Relaxed crystal structures

K3(SeO4)F (I4/mcm), relaxed in r2SCAN:
{"group": "I4/mcm", "cell": {"a": 7.283, "c": 11.425}, "sites": [["K", "4a", 0, 0, 0.25], ["K", "8h", 0.1875, 0.6875, 0], ["Se", "4b", 0, 0.5, 0.25], ["O", "16l", 0.1286, 0.6286, 0.3356], ["F", "4c", 0, 0, 0]]}

Na2Sr(AsO4)F (I4/mcm), relaxed in r2SCAN:
{"group": "I4/mcm", "cell": {"a": 6.585, "c": 10.781}, "sites": [["Sr", "4a", 0, 0, 0.25], ["Na", "8h", 0.1818, 0.6818, 0], ["As", "4b", 0, 0.5, 0.25], ["O", "16l", 0.1442, 0.6442, 0.3448], ["F", "4c", 0, 0, 0]]}

Na2BaVO4F (I4/mcm), relaxed in r2SCAN:
{"group": "I4/mcm", "cell": {"a": 6.882, "c": 10.845}, "sites": [["Ba", "4a", 0, 0, 0.25], ["Na", "8h", 0.1876, 0.6876, 0], ["V", "4b", 0, 0.5, 0.25], ["O", "16l", 0.1409, 0.6409, 0.3439], ["F", "4c", 0, 0, 0]]}

Na2BaMnO4F (I4/mcm), relaxed in r2SCAN:
{"group": "I4/mcm", "cell": {"a": 6.822, "c": 10.795}, "sites": [["Ba", "4a", 0, 0, 0.25], ["Na", "8h", 0.1808, 0.6808, 0], ["Mn", "4b", 0, 0.5, 0.25], ["O", "16l", 0.1386, 0.6386, 0.3452], ["F", "4c", 0, 0, 0]]}

Na2LaSiO4F (I4/mcm), relaxed in r2SCAN:
{"group": "I4/mcm", "cell": {"a": 6.37, "c": 10.635}, "sites": [["La", "4a", 0, 0, 0.25], ["Na", "8h", 0.1713, 0.6713, 0], ["Si", "4b", 0, 0.5, 0.25], ["O", "16l", 0.1448, 0.6448, 0.3417], ["F", "4c", 0, 0, 0]]}

Na2LaSiO4F (I4/mcm), relaxed in PBEsol:
{"group": "I4/mcm", "cell": {"a": 6.336, "c": 10.674}, "sites": [["La", "4a", 0, 0, 0.25], ["Na", "8h", 0.1715, 0.6715, 0], ["Si", "4b", 0, 0.5, 0.25], ["O", "16l", 0.1464, 0.6464, 0.3416], ["F", "4c", 0, 0, 0]]}
